Relaxed point defects in Ag4Bi2O5 (Pnna)

Each is one defect in a periodic cell, named by the atoms that it adds and removes. Nearby atoms may have rearranged, and its site needn't be the most stable one. Unless it was free, the lattice is the bulk crystal's, which may come from another functional.

One O vacancy (Ag32Bi16O39), loosely relaxed in r2SCAN:
87
Lattice="0 5.8379 -8.7307 0 -5.8379 -8.7307 -14.2833 0 0" pbc="T T T"
Ag -10.676 -0.008 -16.862
Ag -6.022 -0.056 -16.204
Ag -1.152 0.039 -16.214
Ag -3.559 -1.461 -15.275
O -0.651 -0.38 -14.203
O -6.511 0.415 -14.212
O -12.648 -2.203 -13.878
Bi -12.696 -0.074 -13.892
Bi -8.753 0.082 -13.887
O -8.95 2.202 -13.898
O -3.568 0.014 -13.624
Ag -3.559 -2.917 -12.563
O -10.729 -0.009 -12.601
Ag -3.534 2.93 -12.545
O -5.498 -2.119 -12.405
O -1.601 2.133 -12.38
Bi -5.568 0.002 -12.346
Bi -1.593 0.003 -12.35
Ag -13.258 2.865 -12.188
O -7.798 -0.263 -12.006
O -13.65 0.363 -12.005
Ag -13.143 -2.926 -11.921
Ag -8.362 2.89 -11.928
Ag -8.282 -2.94 -11.84
Ag -10.704 -1.46 -10.951
Ag -10.8 1.448 -10.951
Ag -10.703 -4.356 -10.856
Ag -10.694 4.382 -10.867
Ag -13.174 -0.075 -10.003
Ag -8.329 0.068 -9.994
O -13.687 2.856 -9.971
O -13.656 -3.225 -9.895
O -7.801 3.156 -9.9
O -7.768 -2.545 -9.833
Bi -5.55 -2.858 -9.487
Bi -1.612 -2.95 -9.487
Bi -5.566 2.93 -9.495
Bi -1.603 2.897 -9.515
O -1.66 -5.069 -9.449
O -5.438 -0.742 -9.444
O -1.536 0.778 -9.366
O -5.539 5.052 -9.436
O -10.709 -2.877 -9.26
Ag -3.485 -0.001 -9.258
O -10.739 2.891 -9.301
O -3.568 -2.919 -8.19
O -3.607 2.916 -8.188
Bi -12.674 -2.908 -8.055
Ag -10.762 0.007 -8.139
Bi -12.742 2.931 -8.065
O -8.757 -5.023 -7.999
O -12.689 -0.79 -8.034
O -8.819 0.76 -8.014
Bi -8.754 2.877 -8.019
Bi -8.712 -2.901 -7.947
O -12.6 5.049 -7.923
O -0.665 3.289 -7.656
O -6.494 -3.189 -7.609
O -0.626 -2.653 -7.636
O -6.539 2.593 -7.636
Ag -5.968 -0.042 -7.476
Ag -1.047 0.077 -7.386
Ag -3.602 -4.38 -6.551
Ag -3.503 -1.457 -6.546
Ag -3.58 1.459 -6.546
Ag -1.116 2.821 -5.655
Ag -1.103 -3.035 -5.629
Ag -5.98 -2.825 -5.602
Ag -6.02 2.989 -5.631
O -6.471 0.347 -5.466
O -0.6 -0.508 -5.404
Bi -8.696 0.037 -5.076
O -8.77 2.151 -5.063
Ag -10.73 2.856 -4.967
Bi -12.602 -0.36 -4.936
O -3.532 -0.002 -4.898
Ag -10.996 -2.908 -4.808
O -10.599 0.033 -3.721
O -1.617 2.13 -3.685
O -5.465 -2.13 -3.639
Bi -5.512 -0.01 -3.602
Bi -1.571 0.01 -3.581
O -7.716 -0.299 -3.222
O -13.63 0.293 -3.176
Ag -8.24 0.074 -1.219
Ag -13.135 -0.007 -1.137
Ag -3.598 -0.01 -0.549

One O vacancy (Ag32Bi16O39, charge -2), loosely relaxed in r2SCAN:
87
Lattice="0 5.8379 -8.7307 0 -5.8379 -8.7307 -14.2833 0 0" pbc="T T T"
Ag -10.824 0.117 -16.796
O -12.78 -0.605 -16.541
Ag -5.917 -0.074 -16.097
Ag -1.048 0.105 -16.083
Ag -3.502 -1.481 -15.165
Ag -3.522 1.434 -15.219
O -6.257 0.457 -14.104
O -12.683 -2.327 -13.979
O -0.577 -0.168 -14.035
Bi -8.565 0.073 -13.921
O -8.844 2.162 -13.848
Bi -12.566 -0.047 -13.521
O -3.463 -0.009 -13.509
O -10.395 -0.601 -12.869
Ag -3.546 -3.029 -12.496
Ag -3.467 2.934 -12.517
O -5.46 -2.16 -12.38
O -1.498 2.168 -12.364
Bi -1.625 0.041 -12.257
Bi -5.483 -0.039 -12.192
Ag -13.168 -2.862 -11.951
O -7.676 -0.164 -11.953
Ag -8.231 -3.114 -11.797
Ag -13.224 2.585 -11.81
Ag -8.464 2.865 -11.816
Ag -10.533 -1.512 -10.958
Ag -10.846 1.484 -10.972
Ag -10.777 -4.378 -10.861
Ag -10.875 4.347 -10.898
Ag -13.188 -0.179 -10.793
O -13.685 -3.31 -9.96
Ag -8.387 0.208 -10.017
O -7.725 -2.601 -9.83
O -13.865 3.239 -9.792
O -7.872 3.248 -9.781
Bi -1.549 -3.034 -9.549
O -5.409 -0.826 -9.457
O -1.631 -5.144 -9.368
Bi -5.522 -2.951 -9.442
O -1.622 0.923 -9.435
Bi -5.647 2.926 -9.408
Bi -1.721 3.05 -9.385
O -10.653 -2.836 -9.262
Ag -3.495 0.01 -9.258
O -5.546 5.05 -9.341
O -10.8 3.181 -8.993
O -12.941 -0.634 -8.663
Ag -11.008 0.172 -8.422
O -3.572 -2.969 -8.171
O -8.837 -5.016 -8.057
O -9.029 0.821 -8.071
O -3.712 2.9 -8.077
Bi -8.733 -2.903 -7.964
Bi -12.687 -2.643 -8.011
Bi -8.861 2.932 -7.906
Bi -12.841 3.125 -7.89
O -0.671 -2.555 -7.665
O -6.486 -3.271 -7.589
O -6.574 2.495 -7.561
Ag -5.977 -0.102 -7.509
Ag -1.043 0.088 -7.54
O -0.856 3.375 -7.477
Ag -3.49 -1.5 -6.561
Ag -3.611 1.409 -6.498
O -11.877 -1.522 -6.111
Ag -1.032 -3.053 -5.653
Ag -5.949 -2.891 -5.573
Ag -6.029 2.987 -5.598
O -0.546 -0.363 -5.541
O -6.516 0.164 -5.496
Ag -1.148 2.791 -5.49
Bi -8.787 -0.069 -5.109
Bi -12.574 0.206 -5.138
O -8.733 2.044 -5.024
Ag -10.683 2.877 -5.012
O -3.56 -0.074 -4.894
Ag -11.083 -3.07 -4.66
O -10.706 0.041 -3.822
Bi -1.474 -0.154 -3.652
O -5.426 -2.192 -3.587
Bi -5.564 -0.085 -3.634
O -1.614 1.976 -3.558
O -7.79 -0.432 -3.257
O -13.576 -0.082 -3.266
Ag -8.362 0.027 -1.266
Ag -13.171 0.042 -1.156
Ag -3.585 -0.037 -0.487

One O vacancy (Ag32Bi16O39, charge -4), loosely relaxed in r2SCAN:
87
Lattice="0 5.8379 -8.7307 0 -5.8379 -8.7307 -14.2833 0 0" pbc="T T T"
Ag -10.722 -0.002 -16.815
Ag -6.102 -0.041 -16.37
Ag -1.054 0.005 -16.378
O -0.576 -0.104 -14.282
O -6.587 0.101 -14.276
O -3.586 -0.02 -13.981
Bi -12.744 -0.625 -13.68
Bi -8.69 0.617 -13.654
Ag -3.64 -2.889 -12.6
Ag -3.533 2.855 -12.609
Bi -1.694 -0.154 -12.497
Bi -5.456 0.113 -12.494
O -5.557 -2.017 -12.353
O -1.62 1.979 -12.354
Ag -8.278 -3.039 -11.862
O -13.944 -0.726 -11.883
O -7.485 0.7 -11.864
Ag -13.145 3.102 -11.893
Ag -12.954 -3.036 -11.694
Ag -8.428 3.087 -11.728
Ag -10.852 -1.364 -10.953
Ag -10.537 1.463 -10.893
Ag -10.701 4.406 -10.761
Ag -10.696 -4.348 -10.723
Ag -12.975 0.309 -10.096
O -7.683 -2.548 -9.953
Ag -8.444 -0.244 -10.021
O -13.761 2.585 -9.998
Bi -1.655 2.828 -9.671
O -1.682 -4.977 -9.572
O -13.63 -3.268 -9.581
Bi -5.505 -2.854 -9.65
O -7.792 3.253 -9.6
O -5.451 4.944 -9.555
Bi -1.488 -2.848 -9.491
O -5.511 -0.735 -9.475
O -1.614 0.705 -9.522
Bi -5.654 2.814 -9.5
Ag -3.56 -0.017 -9.349
O -10.773 -3.181 -8.799
O -10.642 3.247 -8.805
Ag -10.735 0 -8.567
O -3.538 -2.838 -8.32
O -3.61 2.795 -8.32
Bi -12.765 2.952 -7.958
O -12.749 5.094 -7.96
O -8.711 -5.079 -7.929
Bi -8.671 -2.936 -7.923
O -6.35 -3.374 -7.785
O -0.796 3.333 -7.806
Bi -12.724 -2.86 -7.659
Bi -8.699 2.881 -7.669
O -12.634 -0.759 -7.604
O -8.869 0.788 -7.555
O -0.782 -2.464 -7.521
Ag -6.039 -0.113 -7.489
Ag -1.062 0.085 -7.537
O -6.366 2.416 -7.541
Ag -3.592 -4.356 -6.782
Ag -3.57 4.315 -6.782
Ag -3.481 -1.455 -6.588
Ag -3.626 1.416 -6.589
Ag -5.935 -2.802 -5.769
Ag -1.209 2.792 -5.773
O -8.335 -3.275 -5.663
O -13.101 3.274 -5.698
Ag -1.161 -3.069 -5.562
Ag -5.996 2.991 -5.562
O -0.598 -0.134 -5.495
O -6.501 0.216 -5.464
Bi -8.762 0.004 -5.164
Bi -12.642 0.058 -5.194
O -12.642 -2.06 -5.091
O -8.737 2.122 -5.074
O -3.556 -0.018 -4.923
Ag -10.674 -2.969 -4.485
Ag -10.732 2.993 -4.493
O -10.691 0.062 -3.791
O -5.47 -2.204 -3.724
O -1.694 2.205 -3.722
Bi -5.565 -0.096 -3.591
Bi -1.543 0.097 -3.617
O -7.738 -0.342 -3.199
O -13.653 0.403 -3.234
Ag -13.141 0.002 -1.21
Ag -8.262 0.018 -1.171
Ag -3.566 -0.016 -0.658

One O vacancy (Ag32Bi16O39, charge -3, atomic moments summing to 0.8 μB), loosely relaxed in r2SCAN:
87
Lattice="0 5.8379 -8.7307 0 -5.8379 -8.7307 -14.2833 0 0" pbc="T T T"
Ag -10.72 -0.004 -16.824
Ag -6.104 -0.039 -16.353
Ag -1.082 -0.009 -16.387
O -0.597 -0.129 -14.298
O -6.614 0.047 -14.261
O -3.603 -0.032 -13.934
Bi -12.763 -0.528 -13.75
Bi -8.715 0.449 -13.657
Ag -10.726 -2.707 -13.255
Ag -10.692 2.738 -13.27
Ag -3.642 -2.9 -12.582
Ag -3.543 2.851 -12.601
Bi -1.685 -0.145 -12.474
Bi -5.489 0.073 -12.461
O -5.569 -2.054 -12.319
O -1.621 1.987 -12.346
Ag -8.32 -3.006 -11.854
O -13.896 -0.643 -11.918
O -7.558 0.575 -11.856
Ag -13.101 3.067 -11.92
Ag -8.369 3.062 -11.807
Ag -12.934 -2.929 -11.682
Ag -10.741 -1.349 -10.878
Ag -10.575 1.458 -10.857
Ag -10.699 -4.338 -10.753
Ag -10.681 4.409 -10.801
Ag -13.006 0.222 -10.019
O -13.724 2.585 -9.998
O -7.735 -2.554 -9.903
Ag -8.344 -0.125 -9.861
Bi -1.616 2.823 -9.663
O -7.787 3.255 -9.677
O -1.686 -4.997 -9.578
O -13.644 -3.302 -9.618
Bi -5.551 -2.863 -9.61
O -5.467 4.975 -9.55
Bi -1.512 -2.872 -9.48
O -5.516 -0.741 -9.48
O -1.612 0.699 -9.526
Bi -5.625 2.848 -9.501
Ag -3.561 -0.022 -9.34
O -10.65 3.167 -8.953
O -10.753 -3.084 -8.896
Ag -10.742 0.025 -8.396
O -3.557 -2.862 -8.296
O -3.595 2.815 -8.305
Bi -12.749 2.941 -7.958
O -8.739 -5.077 -7.937
Bi -8.698 -2.939 -7.89
O -12.715 5.085 -7.948
O -12.718 -0.745 -7.808
Bi -8.699 2.911 -7.764
O -0.745 3.302 -7.787
O -6.399 -3.353 -7.726
Bi -12.722 -2.849 -7.727
O -8.788 0.801 -7.736
O -6.396 2.501 -7.557
O -0.763 -2.521 -7.522
Ag -6.035 -0.074 -7.502
Ag -1.057 0.064 -7.536
Ag -3.571 4.314 -6.751
Ag -3.605 -4.371 -6.746
Ag -3.495 -1.461 -6.586
Ag -3.606 1.42 -6.59
Ag -1.182 2.798 -5.756
Ag -5.966 -2.814 -5.727
O -13.003 3.301 -5.651
Ag -1.16 -3.063 -5.552
O -8.461 -3.367 -5.539
O -0.577 -0.133 -5.492
O -6.503 0.246 -5.475
Ag -6.008 2.978 -5.549
O -12.603 -2.04 -5.129
Bi -8.759 0.027 -5.131
Bi -12.624 0.075 -5.134
O -8.771 2.133 -5.102
O -3.555 -0.023 -4.923
O -10.684 0.037 -3.771
O -5.483 -2.193 -3.715
O -1.687 2.209 -3.721
Bi -5.547 -0.078 -3.614
Bi -1.536 0.1 -3.624
O -7.747 -0.311 -3.218
O -13.626 0.405 -3.231
Ag -13.128 0.009 -1.198
Ag -8.266 0.037 -1.184
Ag -3.575 -0.01 -0.653

One O vacancy (Ag32Bi16O39, charge -1, atomic moments summing to 0.7 μB), relaxed in r2SCAN:
87
Lattice="0 5.8379 -8.7307 0 -5.8379 -8.7307 -14.2833 0 0" pbc="T T T"
Ag -10.68 -0.026 -16.887
Ag -1.143 0.044 -16.251
Ag -6.005 -0.058 -16.193
Ag -3.55 -1.458 -15.267
Ag -3.587 1.461 -15.261
O -0.629 -0.33 -14.231
O -6.477 0.395 -14.197
O -12.641 -2.173 -13.902
Bi -12.668 -0.04 -13.929
Bi -8.733 0.064 -13.876
O -8.905 2.171 -13.891
O -3.545 0.011 -13.608
O -10.711 -0.027 -12.621
Ag -3.58 -2.915 -12.548
Ag -3.535 2.931 -12.52
O -5.511 -2.119 -12.398
Bi -1.551 0.011 -12.359
Bi -5.556 0.001 -12.323
O -1.609 2.136 -12.343
Ag -13.183 2.936 -12.143
O -7.78 -0.256 -11.987
O -13.616 0.416 -12.043
Ag -13.161 -2.897 -11.95
Ag -8.377 2.898 -11.933
Ag -8.274 -2.951 -11.831
Ag -10.697 -1.46 -10.959
Ag -10.796 1.458 -10.989
Ag -10.713 -4.357 -10.859
Ag -10.748 4.355 -10.903
Ag -13.157 -0.089 -10.059
Ag -8.342 0.064 -9.979
O -13.684 -3.136 -9.918
O -13.688 2.829 -9.94
O -7.808 3.171 -9.901
O -7.759 -2.544 -9.829
O -1.667 -5.045 -9.48
Bi -5.556 -2.871 -9.461
Bi -1.588 -2.922 -9.471
Bi -5.573 2.937 -9.491
Bi -1.594 2.896 -9.513
O -5.438 -0.752 -9.449
O -1.546 0.775 -9.366
O -5.536 5.058 -9.427
O -10.694 -2.881 -9.275
Ag -3.488 -0.006 -9.258
O -10.744 2.872 -9.293
O -3.581 -2.913 -8.161
O -3.615 2.919 -8.182
O -12.726 -0.797 -8.104
Ag -10.777 -0.01 -8.131
O -8.76 -5.04 -8.019
Bi -12.656 -2.919 -8.039
O -8.826 0.762 -8.001
Bi -12.741 2.91 -8.036
Bi -8.774 2.878 -8.025
Bi -8.737 -2.915 -7.944
O -12.611 5.038 -7.937
O -6.503 -3.192 -7.589
O -0.623 -2.692 -7.604
O -6.545 2.6 -7.635
O -0.673 3.273 -7.637
Ag -5.971 -0.036 -7.486
Ag -1.035 0.069 -7.389
Ag -3.508 -1.452 -6.529
Ag -3.583 1.461 -6.542
Ag -1.101 -3.009 -5.586
Ag -5.984 -2.833 -5.584
Ag -1.124 2.832 -5.632
Ag -6.03 2.994 -5.629
O -6.472 0.346 -5.475
O -0.616 -0.488 -5.396
Bi -8.719 0.04 -5.088
O -8.757 2.167 -5.064
Ag -11.01 -2.911 -5.033
Ag -10.721 2.879 -4.972
Bi -12.596 -0.433 -4.903
O -3.549 0.003 -4.896
O -10.582 0.059 -3.728
O -1.641 2.155 -3.663
O -5.459 -2.126 -3.626
Bi -5.517 -0.004 -3.609
Bi -1.548 0.032 -3.552
O -7.716 -0.331 -3.24
O -13.66 0.405 -3.16
Ag -8.261 0.058 -1.245
Ag -13.161 0.022 -1.133
Ag -3.597 0.006 -0.553
